Relaxed surfaces of Mo8S16BBr3 (R32)

Miller indices refer to the conventional cell with roughly a = 6.3 Å, c = 48.5 Å. A slab's termination, or an adsorbate's site, needn't be the most stable one. Unless it was free, the lattice is the bulk crystal's, which may come from another functional.

A (0001) slab (1 B, 3 Br, 8 Mo and 16 S atoms), relaxed in r2SCAN+rVV10 with the first 8 atoms held:
28
Lattice="6.3467 0 0 -3.1733 5.4964 0 0 0 27.3212" pbc="T T F"
Mo 1.586 0.919 12.254
Mo 4.758 0.914 12.254
Mo 0 3.664 12.254
Mo 3.177 3.663 12.254
S 0 0 13.809
S 3.171 0 13.81
S -1.585 2.746 13.81
S 1.588 2.751 13.81
B 0 0 7.254
Br 4.447 0.008 7.25
Br 0.956 1.641 7.25
Br 4.117 3.847 7.25
S 0 0 10.7
S 3.167 0 10.699
S -1.583 2.742 10.699
S 1.59 2.754 10.699
S 1.587 0.916 16.92
S 4.76 0.916 16.92
S 0 3.664 16.92
S 3.173 3.664 16.92
Mo 0 0 18.476
Mo 3.173 0 18.476
Mo -1.587 2.748 18.476
Mo 1.587 2.748 18.476
S 1.587 0.916 20.031
S 4.76 0.916 20.031
S 0 3.664 20.031
S 3.173 3.664 20.031

A (0001) slab (1 B, 3 Br, 8 Mo and 16 S atoms), relaxed in r2SCAN+rVV10:
28
Lattice="6.3467 0 0 -3.1733 5.4964 0 0 0 27.6208" pbc="T T F"
S 0 0 7.291
S 3.171 0 7.29
S -1.585 2.746 7.29
S 1.588 2.751 7.29
Mo 0.003 1.833 8.846
Mo 3.173 1.832 8.846
Mo -1.587 4.577 8.846
Mo 1.584 4.583 8.846
S 0 0 10.4
S 3.166 0 10.402
S -1.583 2.742 10.402
S 1.59 2.755 10.402
B 0 0 13.81
Br 4.447 0 13.81
Br 0.95 1.645 13.81
Br -2.224 3.851 13.81
S 0 0 17.221
S 3.166 0 17.219
S -1.583 2.742 17.219
S 1.59 2.755 17.219
Mo 1.586 0.919 18.775
Mo 4.758 0.914 18.775
Mo 0 3.664 18.775
Mo 3.177 3.663 18.775
S 0 0 20.33
S 3.171 0 20.331
S -1.585 2.746 20.331
S 1.588 2.751 20.331
